Relaxed structures from a DFT study of H at the (11-23)[1-100] symmetric tilt grain boundary in hcp Ru

They can include metastable forms and reference structures, such as a clean host or a free molecule. Learned potentials proposed many of the starting structures, and made any amorphous part.

A periodic cell (HRu156), relaxed in r2SCAN with the first 21 atoms held:
157
Lattice="7.0255 -5.8839 0 7.0255 5.8839 0 0 0 26.038" pbc="T T T"
Ru 4.684 -3.165 0
Ru 9.367 -3.165 0
Ru 7.025 2.719 0
Ru 1.209 0.243 0.578
Ru 5.892 0.243 0.578
Ru 10.576 0.243 0.578
Ru 6.915 -2.147 1.208
Ru 4.573 3.737 1.208
Ru 9.257 3.737 1.208
Ru 6.079 -4.632 1.687
Ru 3.737 1.252 1.687
Ru 8.42 1.252 1.687
Ru 7.972 -4.632 24.351
Ru 5.631 1.252 24.351
Ru 10.314 1.252 24.351
Ru 7.135 -2.147 24.83
Ru 4.794 3.737 24.83
Ru 9.478 3.737 24.83
Ru 3.475 0.243 25.46
Ru 8.159 0.243 25.46
Ru 12.842 0.243 25.46
Ru 4.516 -1.292 2.033
Ru 9.2 -1.292 2.033
Ru 6.858 4.592 2.033
Ru 8.4 -3.758 2.558
Ru 6.058 2.126 2.558
Ru 10.742 2.127 2.558
Ru 2.166 -0.332 3.08
Ru 6.849 -0.332 3.08
Ru 11.533 -0.332 3.08
Ru 6.06 -2.787 3.594
Ru 3.718 3.097 3.595
Ru 8.402 3.097 3.595
Ru 6.858 -5.277 4.077
Ru 4.516 0.608 4.078
Ru 9.2 0.608 4.078
Ru 3.723 -1.874 4.539
Ru 8.407 -1.875 4.54
Ru 6.065 4.008 4.54
Ru 2.16 1.542 5.032
Ru 6.843 1.542 5.032
Ru 11.527 1.543 5.032
Ru 1.385 -0.928 5.528
Ru 6.068 -0.928 5.528
Ru 10.752 -0.927 5.528
Ru 6.852 -3.405 6.017
Ru 4.508 2.479 6.019
Ru 9.193 2.478 6.018
Ru 3.719 -0.002 6.509
Ru 8.402 -0.002 6.508
Ru 13.085 -0.001 6.507
Ru 4.509 -2.483 6.996
Ru 9.193 -2.479 6.998
Ru 6.849 3.404 6.998
Ru 1.384 0.927 7.488
Ru 6.065 0.925 7.487
Ru 10.749 0.924 7.487
Ru 2.157 -1.542 7.984
Ru 6.839 -1.543 7.982
Ru 11.524 -1.545 7.984
Ru 6.061 -4.016 8.473
Ru 3.719 1.871 8.48
Ru 8.403 1.872 8.472
Ru 4.512 -0.609 8.939
Ru 9.194 -0.61 8.941
Ru 6.855 5.273 8.935
Ru 3.717 -3.098 9.42
Ru 8.396 -3.098 9.42
Ru 6.055 2.786 9.424
Ru 2.159 0.329 9.937
Ru 6.845 0.332 9.93
Ru 11.526 0.326 9.937
Ru 6.05 -2.133 10.457
Ru 10.73 -2.129 10.459
Ru 8.393 3.755 10.46
Ru 6.853 -4.598 10.98
Ru 4.511 1.288 10.984
Ru 9.197 1.293 10.971
Ru 3.724 -1.264 11.329
Ru 8.398 -1.245 11.337
Ru 6.074 4.63 11.33
Ru 4.571 -3.743 11.809
Ru 9.233 -3.731 11.809
Ru 6.926 2.145 11.814
Ru 1.202 -0.259 12.424
Ru 5.913 -0.289 12.419
Ru 10.566 -0.232 12.445
Ru 7.011 -2.747 13.015
H 4.682 1.352 12.995
Ru 9.372 3.135 13.023
Ru 4.676 3.183 13.017
Ru 3.442 -0.297 13.629
Ru 8.158 -0.266 13.618
Ru 12.843 -0.239 13.598
Ru 4.789 -3.749 14.232
Ru 9.458 -3.746 14.227
Ru 7.152 2.145 14.231
Ru 5.634 -1.267 14.713
Ru 10.31 -1.258 14.711
Ru 7.987 4.636 14.703
Ru 7.188 -4.596 15.068
Ru 4.848 1.282 15.053
Ru 9.531 1.281 15.059
Ru 3.31 -2.136 15.585
Ru 7.991 -2.132 15.581
Ru 5.655 3.752 15.581
Ru 2.514 0.329 16.112
Ru 7.2 0.325 16.104
Ru 11.884 0.323 16.104
Ru 5.643 -3.101 16.62
Ru 10.33 -3.101 16.614
Ru 7.988 2.783 16.618
Ru 4.848 -0.611 17.102
Ru 9.53 -0.613 17.105
Ru 7.191 5.271 17.099
Ru 7.982 -4.014 17.567
Ru 5.641 1.868 17.557
Ru 10.325 1.865 17.567
Ru 2.521 -1.547 18.058
Ru 7.203 -1.545 18.056
Ru 11.887 -1.549 18.055
Ru 3.295 0.922 18.553
Ru 7.977 0.924 18.551
Ru 12.662 0.921 18.553
Ru 4.853 -2.487 19.043
Ru 9.538 -2.483 19.041
Ru 7.194 3.401 19.041
Ru 0.961 -0.004 19.531
Ru 5.643 -0.004 19.531
Ru 10.328 -0.004 19.532
Ru 7.195 -3.409 20.022
Ru 4.854 2.475 20.02
Ru 9.536 2.476 20.022
Ru 3.296 -0.93 20.511
Ru 7.979 -0.931 20.511
Ru 12.663 -0.93 20.511
Ru 2.521 1.54 21.007
Ru 7.205 1.54 21.007
Ru 11.888 1.541 21.007
Ru 5.643 -1.874 21.5
Ru 10.326 -1.876 21.499
Ru 7.984 4.008 21.499
Ru 7.191 -5.278 21.961
Ru 4.849 0.606 21.96
Ru 9.533 0.606 21.961
Ru 7.99 -2.787 22.444
Ru 5.648 3.097 22.444
Ru 10.332 3.097 22.444
Ru 2.518 -0.333 22.958
Ru 7.202 -0.333 22.959
Ru 11.886 -0.333 22.959
Ru 5.651 -3.758 23.48
Ru 3.309 2.126 23.481
Ru 7.993 2.126 23.48
Ru 4.851 -1.293 24.008
Ru 9.535 -1.293 24.008
Ru 7.192 4.591 24.008

A periodic cell (HRu156), relaxed in r2SCAN with the first 21 atoms held:
157
Lattice="7.0255 -5.8839 0 7.0255 5.8839 0 0 0 26.038" pbc="T T T"
Ru 4.684 -3.165 0
Ru 9.367 -3.165 0
Ru 7.025 2.719 0
Ru 1.209 0.243 0.578
Ru 5.892 0.243 0.578
Ru 10.576 0.243 0.578
Ru 6.915 -2.147 1.208
Ru 4.573 3.737 1.208
Ru 9.257 3.737 1.208
Ru 6.079 -4.632 1.687
Ru 3.737 1.252 1.687
Ru 8.42 1.252 1.687
Ru 7.972 -4.632 24.351
Ru 5.631 1.252 24.351
Ru 10.314 1.252 24.351
Ru 7.135 -2.147 24.83
Ru 4.794 3.737 24.83
Ru 9.478 3.737 24.83
Ru 3.475 0.243 25.46
Ru 8.159 0.243 25.46
Ru 12.842 0.243 25.46
Ru 4.517 -1.293 2.033
Ru 9.2 -1.292 2.033
Ru 6.859 4.591 2.033
Ru 8.4 -3.758 2.557
Ru 6.058 2.126 2.557
Ru 10.742 2.126 2.557
Ru 2.166 -0.334 3.08
Ru 6.85 -0.334 3.079
Ru 11.534 -0.333 3.079
Ru 6.061 -2.789 3.594
Ru 3.719 3.096 3.593
Ru 8.402 3.095 3.594
Ru 6.859 -5.278 4.077
Ru 4.517 0.605 4.077
Ru 9.201 0.606 4.076
Ru 3.724 -1.878 4.54
Ru 8.408 -1.878 4.539
Ru 6.066 4.006 4.54
Ru 2.162 1.539 5.031
Ru 6.845 1.54 5.031
Ru 11.529 1.539 5.031
Ru 1.386 -0.93 5.527
Ru 6.069 -0.929 5.526
Ru 10.753 -0.929 5.526
Ru 6.853 -3.408 6.017
Ru 4.511 2.475 6.016
Ru 9.195 2.475 6.017
Ru 3.72 -0.006 6.507
Ru 8.403 -0.004 6.505
Ru 13.088 -0.005 6.507
Ru 4.511 -2.484 6.997
Ru 9.194 -2.484 6.995
Ru 6.853 3.4 6.996
Ru 1.384 0.919 7.485
Ru 6.068 0.921 7.487
Ru 10.752 0.921 7.486
Ru 2.159 -1.55 7.983
Ru 6.842 -1.548 7.98
Ru 11.527 -1.549 7.981
Ru 6.064 -4.015 8.475
Ru 3.721 1.867 8.47
Ru 8.406 1.866 8.475
Ru 4.513 -0.615 8.938
Ru 9.2 -0.618 8.934
Ru 6.857 5.268 8.938
Ru 3.717 -3.105 9.421
Ru 8.4 -3.106 9.415
Ru 6.06 2.78 9.422
Ru 2.16 0.325 9.933
Ru 6.845 0.326 9.933
Ru 11.532 0.323 9.93
Ru 6.052 -2.132 10.457
Ru 10.74 -2.136 10.456
Ru 8.394 3.747 10.459
Ru 6.855 -4.598 10.985
Ru 4.514 1.285 10.977
Ru 9.194 1.277 10.985
Ru 3.726 -1.259 11.33
Ru 8.427 -1.256 11.302
Ru 6.069 4.628 11.332
Ru 9.255 -3.757 11.8
Ru 4.571 -3.744 11.807
Ru 6.911 2.132 11.811
Ru 1.204 -0.259 12.435
Ru 10.593 -0.263 12.409
Ru 5.872 -0.24 12.448
Ru 6.995 -2.718 12.992
Ru 4.695 3.14 13.023
Ru 9.363 3.147 13.023
Ru 3.467 -0.264 13.604
Ru 12.832 -0.261 13.612
Ru 8.16 -0.184 13.559
H 8.586 -2.062 13.723
Ru 9.489 -3.773 14.23
Ru 4.786 -3.742 14.228
Ru 7.127 2.163 14.237
Ru 5.618 -1.252 14.711
Ru 10.33 -1.236 14.708
Ru 7.975 4.633 14.711
Ru 7.183 -4.602 15.059
Ru 4.842 1.289 15.055
Ru 9.53 1.304 15.067
Ru 3.309 -2.13 15.584
Ru 7.985 -2.128 15.604
Ru 5.645 3.761 15.585
Ru 2.518 0.326 16.112
Ru 7.199 0.335 16.098
Ru 11.879 0.334 16.105
Ru 5.645 -3.099 16.617
Ru 10.331 -3.095 16.615
Ru 7.986 2.789 16.623
Ru 4.847 -0.609 17.104
Ru 9.531 -0.607 17.103
Ru 7.189 5.278 17.102
Ru 7.981 -4.006 17.561
Ru 5.64 1.873 17.564
Ru 10.323 1.876 17.57
Ru 2.519 -1.541 18.06
Ru 7.201 -1.541 18.058
Ru 11.886 -1.542 18.059
Ru 3.294 0.928 18.553
Ru 7.977 0.927 18.552
Ru 12.661 0.928 18.554
Ru 4.853 -2.479 19.043
Ru 9.537 -2.479 19.041
Ru 7.193 3.404 19.044
Ru 0.96 0 19.533
Ru 5.644 0.001 19.532
Ru 10.327 0.001 19.532
Ru 7.196 -3.405 20.021
Ru 4.852 2.48 20.021
Ru 9.535 2.479 20.024
Ru 3.295 -0.926 20.513
Ru 7.978 -0.926 20.512
Ru 12.662 -0.925 20.512
Ru 2.521 1.544 21.007
Ru 7.204 1.544 21.008
Ru 11.888 1.544 21.008
Ru 5.642 -1.872 21.5
Ru 10.325 -1.873 21.5
Ru 7.984 4.012 21.501
Ru 7.19 -5.275 21.961
Ru 4.849 0.608 21.961
Ru 9.533 0.609 21.961
Ru 7.99 -2.785 22.444
Ru 5.647 3.099 22.444
Ru 10.331 3.098 22.444
Ru 2.518 -0.332 22.959
Ru 7.202 -0.332 22.959
Ru 11.885 -0.332 22.959
Ru 5.651 -3.757 23.481
Ru 3.309 2.127 23.481
Ru 7.992 2.128 23.481
Ru 4.851 -1.292 24.008
Ru 9.535 -1.292 24.009
Ru 7.192 4.591 24.009

A periodic cell (HRu156), relaxed in r2SCAN with the first 21 atoms held:
157
Lattice="7.0255 -5.8839 0 7.0255 5.8839 0 0 0 26.038" pbc="T T T"
Ru 4.684 -3.165 0
Ru 9.367 -3.165 0
Ru 7.025 2.719 0
Ru 1.209 0.243 0.578
Ru 5.892 0.243 0.578
Ru 10.576 0.243 0.578
Ru 6.915 -2.147 1.208
Ru 4.573 3.737 1.208
Ru 9.257 3.737 1.208
Ru 6.079 -4.632 1.687
Ru 3.737 1.252 1.687
Ru 8.42 1.252 1.687
Ru 7.972 -4.632 24.351
Ru 5.631 1.252 24.351
Ru 10.314 1.252 24.351
Ru 7.135 -2.147 24.83
Ru 4.794 3.737 24.83
Ru 9.478 3.737 24.83
Ru 3.475 0.243 25.46
Ru 8.159 0.243 25.46
Ru 12.842 0.243 25.46
Ru 4.517 -1.292 2.033
Ru 9.2 -1.291 2.033
Ru 6.859 4.592 2.033
Ru 8.4 -3.757 2.558
Ru 6.058 2.127 2.558
Ru 10.742 2.127 2.558
Ru 2.166 -0.332 3.08
Ru 6.849 -0.332 3.08
Ru 11.533 -0.332 3.08
Ru 6.061 -2.786 3.595
Ru 3.719 3.098 3.595
Ru 8.402 3.097 3.594
Ru 6.859 -5.276 4.078
Ru 4.517 0.608 4.078
Ru 9.201 0.608 4.077
Ru 3.724 -1.875 4.54
Ru 8.408 -1.875 4.54
Ru 6.066 4.01 4.539
Ru 2.161 1.542 5.032
Ru 6.845 1.543 5.032
Ru 11.528 1.542 5.032
Ru 1.386 -0.927 5.528
Ru 6.07 -0.927 5.528
Ru 10.753 -0.927 5.528
Ru 6.851 -3.405 6.019
Ru 4.511 2.478 6.017
Ru 9.195 2.479 6.016
Ru 3.719 -0.001 6.508
Ru 8.403 -0.001 6.507
Ru 13.087 -0.001 6.508
Ru 4.511 -2.479 6.998
Ru 9.192 -2.479 6.997
Ru 6.852 3.402 6.996
Ru 1.383 0.926 7.486
Ru 6.067 0.925 7.486
Ru 10.752 0.928 7.488
Ru 2.157 -1.543 7.982
Ru 6.842 -1.544 7.984
Ru 11.526 -1.541 7.983
Ru 6.063 -4.012 8.481
Ru 3.721 1.873 8.472
Ru 8.404 1.869 8.473
Ru 4.512 -0.609 8.941
Ru 9.199 -0.61 8.934
Ru 6.855 5.276 8.939
Ru 3.715 -3.097 9.42
Ru 8.399 -3.097 9.424
Ru 6.06 2.787 9.419
Ru 2.163 0.333 9.929
Ru 6.844 0.327 9.937
Ru 11.528 0.33 9.937
Ru 6.047 -2.127 10.459
Ru 10.737 -2.128 10.46
Ru 8.394 3.752 10.456
Ru 6.855 -4.595 10.985
Ru 4.514 1.294 10.971
Ru 9.196 1.286 10.98
Ru 8.417 -1.253 11.329
Ru 3.715 -1.243 11.336
Ru 6.069 4.621 11.329
Ru 4.551 -3.731 11.809
Ru 9.27 -3.738 11.813
Ru 6.914 2.142 11.808
Ru 1.232 -0.287 12.418
Ru 10.57 -0.258 12.424
Ru 5.885 -0.231 12.444
H 7.031 -4.529 13.015
Ru 7.021 -2.7 13.018
Ru 4.691 3.138 13.024
Ru 9.353 3.139 13.014
Ru 3.476 -0.264 13.617
Ru 12.812 -0.293 13.626
Ru 8.161 -0.236 13.596
Ru 4.776 -3.743 14.226
Ru 9.495 -3.736 14.231
Ru 7.132 2.138 14.232
Ru 5.628 -1.255 14.71
Ru 10.33 -1.246 14.703
Ru 7.976 4.619 14.712
Ru 7.19 -4.599 15.052
Ru 4.848 1.284 15.058
Ru 9.531 1.291 15.067
Ru 3.309 -2.129 15.581
Ru 7.999 -2.129 15.581
Ru 5.653 3.75 15.584
Ru 2.518 0.328 16.104
Ru 7.202 0.326 16.104
Ru 11.883 0.331 16.111
Ru 5.647 -3.099 16.614
Ru 10.331 -3.098 16.618
Ru 7.986 2.785 16.619
Ru 4.848 -0.611 17.105
Ru 9.534 -0.61 17.098
Ru 7.191 5.275 17.101
Ru 7.984 -4.013 17.558
Ru 5.642 1.868 17.566
Ru 10.325 1.872 17.567
Ru 2.52 -1.543 18.056
Ru 7.204 -1.546 18.055
Ru 11.889 -1.545 18.057
Ru 3.295 0.926 18.551
Ru 7.98 0.923 18.553
Ru 12.664 0.925 18.553
Ru 4.855 -2.481 19.041
Ru 9.537 -2.481 19.041
Ru 7.196 3.4 19.043
Ru 0.961 -0.002 19.53
Ru 5.645 -0.002 19.532
Ru 10.329 -0.002 19.531
Ru 7.197 -3.407 20.02
Ru 4.854 2.477 20.022
Ru 9.537 2.476 20.021
Ru 3.296 -0.929 20.511
Ru 7.98 -0.928 20.511
Ru 12.664 -0.929 20.511
Ru 2.522 1.542 21.006
Ru 7.205 1.542 21.006
Ru 11.889 1.541 21.007
Ru 5.643 -1.874 21.499
Ru 10.326 -1.874 21.499
Ru 7.985 4.011 21.5
Ru 7.191 -5.276 21.96
Ru 4.85 0.607 21.961
Ru 9.533 0.607 21.96
Ru 7.99 -2.786 22.444
Ru 5.648 3.098 22.444
Ru 10.332 3.098 22.444
Ru 2.518 -0.332 22.958
Ru 7.202 -0.333 22.959
Ru 11.885 -0.333 22.958
Ru 5.651 -3.758 23.48
Ru 3.309 2.126 23.48
Ru 7.993 2.127 23.48
Ru 4.851 -1.293 24.008
Ru 9.535 -1.293 24.008
Ru 7.193 4.591 24.009

A periodic cell (HRu156), relaxed in r2SCAN with the first 21 atoms held:
157
Lattice="7.0255 -5.8839 0 7.0255 5.8839 0 0 0 26.038" pbc="T T T"
Ru 4.684 -3.165 0
Ru 9.367 -3.165 0
Ru 7.025 2.719 0
Ru 1.209 0.243 0.578
Ru 5.892 0.243 0.578
Ru 10.576 0.243 0.578
Ru 6.915 -2.147 1.208
Ru 4.573 3.737 1.208
Ru 9.257 3.737 1.208
Ru 6.079 -4.632 1.687
Ru 3.737 1.252 1.687
Ru 8.42 1.252 1.687
Ru 7.972 -4.632 24.351
Ru 5.631 1.252 24.351
Ru 10.314 1.252 24.351
Ru 7.135 -2.147 24.83
Ru 4.794 3.737 24.83
Ru 9.478 3.737 24.83
Ru 3.475 0.243 25.46
Ru 8.159 0.243 25.46
Ru 12.842 0.243 25.46
Ru 4.517 -1.293 2.033
Ru 9.2 -1.293 2.033
Ru 6.858 4.591 2.033
Ru 8.4 -3.759 2.558
Ru 6.058 2.125 2.558
Ru 10.742 2.125 2.558
Ru 2.166 -0.334 3.079
Ru 6.849 -0.334 3.08
Ru 11.533 -0.334 3.079
Ru 6.06 -2.789 3.594
Ru 3.718 3.095 3.594
Ru 8.402 3.095 3.594
Ru 6.859 -5.279 4.076
Ru 4.517 0.605 4.077
Ru 9.2 0.605 4.077
Ru 3.723 -1.877 4.539
Ru 8.407 -1.878 4.539
Ru 6.066 4.005 4.54
Ru 2.161 1.538 5.031
Ru 6.844 1.538 5.031
Ru 11.528 1.539 5.032
Ru 1.385 -0.932 5.527
Ru 6.068 -0.931 5.527
Ru 10.753 -0.931 5.527
Ru 6.852 -3.409 6.016
Ru 4.509 2.475 6.017
Ru 9.194 2.474 6.016
Ru 3.72 -0.006 6.508
Ru 8.402 -0.006 6.507
Ru 13.086 -0.007 6.506
Ru 4.51 -2.488 6.996
Ru 9.193 -2.485 6.996
Ru 6.851 3.399 6.997
Ru 1.384 0.921 7.485
Ru 6.065 0.921 7.485
Ru 10.75 0.919 7.484
Ru 11.525 -1.551 7.984
Ru 2.158 -1.549 7.982
Ru 6.838 -1.549 7.981
Ru 6.061 -4.022 8.472
Ru 3.721 1.867 8.475
Ru 8.405 1.865 8.472
Ru 4.512 -0.614 8.941
Ru 9.198 -0.616 8.938
Ru 6.858 5.268 8.932
Ru 3.717 -3.107 9.42
Ru 8.396 -3.103 9.412
Ru 6.058 2.779 9.424
Ru 2.161 0.321 9.931
Ru 6.845 0.324 9.928
Ru 11.525 0.318 9.932
Ru 6.052 -2.14 10.457
Ru 10.733 -2.133 10.455
Ru 8.397 3.746 10.458
Ru 6.859 -4.606 10.982
Ru 4.525 1.269 10.984
Ru 9.198 1.281 10.98
Ru 3.728 -1.274 11.331
Ru 8.398 -1.249 11.332
Ru 6.074 4.629 11.326
Ru 4.572 -3.753 11.809
Ru 9.218 -3.742 11.794
Ru 6.921 2.131 11.811
Ru 1.207 -0.281 12.416
Ru 5.922 -0.296 12.413
Ru 10.577 -0.247 12.441
H 3.892 1.568 12.775
Ru 7.023 -2.744 13.023
Ru 9.37 3.135 13.022
Ru 4.713 3.202 13.046
Ru 3.463 -0.287 13.627
Ru 8.163 -0.249 13.608
Ru 12.856 -0.215 13.588
Ru 4.794 -3.733 14.232
Ru 9.469 -3.73 14.234
Ru 7.137 2.151 14.229
Ru 5.639 -1.25 14.709
Ru 10.311 -1.244 14.715
Ru 7.982 4.641 14.702
Ru 7.19 -4.58 15.074
Ru 4.852 1.295 15.07
Ru 9.535 1.293 15.06
Ru 3.31 -2.125 15.584
Ru 7.997 -2.123 15.583
Ru 5.658 3.764 15.586
Ru 2.516 0.338 16.109
Ru 7.202 0.335 16.102
Ru 11.885 0.338 16.102
Ru 5.646 -3.09 16.622
Ru 10.332 -3.091 16.622
Ru 7.99 2.792 16.616
Ru 4.85 -0.604 17.102
Ru 9.533 -0.604 17.106
Ru 7.194 5.28 17.1
Ru 7.985 -4.004 17.569
Ru 5.643 1.878 17.559
Ru 10.327 1.875 17.568
Ru 2.522 -1.539 18.058
Ru 7.204 -1.537 18.058
Ru 11.888 -1.538 18.058
Ru 3.296 0.929 18.554
Ru 7.979 0.931 18.551
Ru 12.664 0.929 18.552
Ru 4.854 -2.478 19.044
Ru 9.54 -2.476 19.043
Ru 7.196 3.407 19.041
Ru 0.962 0.003 19.532
Ru 5.645 0.003 19.531
Ru 10.329 0.004 19.534
Ru 7.196 -3.403 20.022
Ru 4.856 2.481 20.021
Ru 9.537 2.482 20.022
Ru 3.296 -0.924 20.512
Ru 7.98 -0.924 20.512
Ru 12.664 -0.924 20.512
Ru 2.522 1.545 21.008
Ru 7.205 1.546 21.007
Ru 11.889 1.546 21.008
Ru 5.643 -1.87 21.501
Ru 10.327 -1.871 21.501
Ru 7.985 4.013 21.5
Ru 7.192 -5.274 21.961
Ru 4.85 0.611 21.961
Ru 9.533 0.61 21.961
Ru 7.99 -2.783 22.445
Ru 5.648 3.1 22.444
Ru 10.332 3.1 22.445
Ru 2.519 -0.331 22.959
Ru 7.203 -0.33 22.959
Ru 11.886 -0.331 22.959
Ru 5.651 -3.756 23.48
Ru 3.309 2.128 23.481
Ru 7.993 2.128 23.481
Ru 4.851 -1.291 24.009
Ru 9.535 -1.292 24.009
Ru 7.193 4.592 24.009

A periodic cell (HRu156), relaxed in r2SCAN with the first 21 atoms held:
157
Lattice="7.0255 -5.8839 0 7.0255 5.8839 0 0 0 26.038" pbc="T T T"
Ru 4.684 -3.165 0
Ru 9.367 -3.165 0
Ru 7.025 2.719 0
Ru 1.209 0.243 0.578
Ru 5.892 0.243 0.578
Ru 10.576 0.243 0.578
Ru 6.915 -2.147 1.208
Ru 4.573 3.737 1.208
Ru 9.257 3.737 1.208
Ru 6.079 -4.632 1.687
Ru 3.737 1.252 1.687
Ru 8.42 1.252 1.687
Ru 7.972 -4.632 24.351
Ru 5.631 1.252 24.351
Ru 10.314 1.252 24.351
Ru 7.135 -2.147 24.83
Ru 4.794 3.737 24.83
Ru 9.478 3.737 24.83
Ru 3.475 0.243 25.46
Ru 8.159 0.243 25.46
Ru 12.842 0.243 25.46
Ru 4.517 -1.291 2.032
Ru 9.2 -1.291 2.032
Ru 6.858 4.593 2.032
Ru 8.401 -3.756 2.557
Ru 6.059 2.128 2.557
Ru 10.742 2.128 2.557
Ru 2.166 -0.331 3.079
Ru 6.85 -0.331 3.079
Ru 11.534 -0.331 3.079
Ru 6.061 -2.785 3.594
Ru 3.719 3.099 3.594
Ru 8.403 3.098 3.594
Ru 6.859 -5.274 4.077
Ru 4.517 0.609 4.078
Ru 9.201 0.609 4.077
Ru 3.725 -1.872 4.538
Ru 8.408 -1.873 4.538
Ru 6.067 4.011 4.539
Ru 2.161 1.544 5.03
Ru 6.845 1.545 5.03
Ru 11.529 1.545 5.03
Ru 1.386 -0.925 5.526
Ru 6.07 -0.924 5.526
Ru 10.755 -0.924 5.527
Ru 6.853 -3.402 6.016
Ru 4.511 2.481 6.016
Ru 9.195 2.482 6.015
Ru 3.721 0.002 6.506
Ru 8.405 0.002 6.506
Ru 13.088 0.001 6.507
Ru 4.512 -2.478 6.995
Ru 9.194 -2.477 6.995
Ru 6.853 3.406 6.997
Ru 1.385 0.928 7.484
Ru 6.069 0.929 7.485
Ru 10.753 0.929 7.485
Ru 2.16 -1.54 7.98
Ru 6.842 -1.539 7.98
Ru 11.526 -1.54 7.985
Ru 6.064 -4.008 8.473
Ru 3.722 1.876 8.471
Ru 8.406 1.875 8.473
Ru 4.515 -0.606 8.938
Ru 9.2 -0.605 8.934
Ru 6.858 5.278 8.935
Ru 3.719 -3.095 9.418
Ru 8.399 -3.094 9.415
Ru 6.059 2.787 9.421
Ru 2.161 0.332 9.933
Ru 6.846 0.332 9.934
Ru 11.533 0.332 9.934
Ru 6.054 -2.124 10.458
Ru 10.739 -2.122 10.451
Ru 8.398 3.757 10.454
Ru 6.863 -4.586 10.981
Ru 4.518 1.293 10.972
Ru 9.203 1.298 10.975
Ru 3.727 -1.249 11.332
Ru 8.406 -1.242 11.326
Ru 6.078 4.638 11.329
Ru 4.574 -3.73 11.808
Ru 9.241 -3.747 11.79
Ru 6.921 2.141 11.8
Ru 1.208 -0.252 12.439
Ru 5.885 -0.241 12.44
Ru 10.584 -0.226 12.425
Ru 7.007 -2.732 13.009
Ru 4.745 3.142 13.033
Ru 9.359 3.146 13.016
H 10.021 -2.317 13.168
Ru 3.468 -0.274 13.614
Ru 12.836 -0.257 13.61
Ru 8.148 -0.244 13.603
Ru 4.794 -3.752 14.231
Ru 9.458 -3.779 14.238
Ru 7.134 2.137 14.233
Ru 5.633 -1.258 14.71
Ru 10.315 -1.236 14.733
Ru 7.977 4.627 14.71
Ru 7.185 -4.603 15.056
Ru 4.849 1.276 15.057
Ru 9.532 1.283 15.056
Ru 3.308 -2.138 15.581
Ru 7.984 -2.132 15.585
Ru 5.651 3.752 15.584
Ru 2.52 0.317 16.116
Ru 7.197 0.324 16.108
Ru 11.886 0.328 16.114
Ru 5.646 -3.103 16.618
Ru 10.325 -3.104 16.615
Ru 7.987 2.779 16.618
Ru 4.846 -0.616 17.103
Ru 9.527 -0.615 17.108
Ru 7.189 5.269 17.102
Ru 7.983 -4.015 17.565
Ru 5.638 1.868 17.564
Ru 10.323 1.867 17.567
Ru 2.519 -1.551 18.059
Ru 7.203 -1.549 18.057
Ru 11.886 -1.549 18.06
Ru 3.295 0.92 18.555
Ru 7.976 0.923 18.554
Ru 12.662 0.921 18.555
Ru 4.853 -2.486 19.044
Ru 9.537 -2.486 19.042
Ru 7.194 3.399 19.042
Ru 0.96 -0.005 19.532
Ru 5.644 -0.005 19.532
Ru 10.327 -0.005 19.534
Ru 7.195 -3.41 20.022
Ru 4.852 2.475 20.022
Ru 9.536 2.474 20.023
Ru 3.295 -0.931 20.513
Ru 7.979 -0.93 20.513
Ru 12.663 -0.93 20.512
Ru 2.52 1.539 21.008
Ru 7.204 1.539 21.008
Ru 11.888 1.54 21.008
Ru 5.642 -1.876 21.5
Ru 10.325 -1.876 21.5
Ru 7.984 4.008 21.5
Ru 7.191 -5.278 21.962
Ru 4.849 0.605 21.962
Ru 9.533 0.606 21.962
Ru 7.99 -2.787 22.444
Ru 5.647 3.096 22.444
Ru 10.331 3.096 22.444
Ru 2.518 -0.334 22.959
Ru 7.202 -0.334 22.959
Ru 11.885 -0.334 22.96
Ru 5.651 -3.758 23.481
Ru 3.309 2.126 23.481
Ru 7.993 2.126 23.481
Ru 4.851 -1.293 24.008
Ru 9.534 -1.293 24.009
Ru 7.192 4.59 24.009
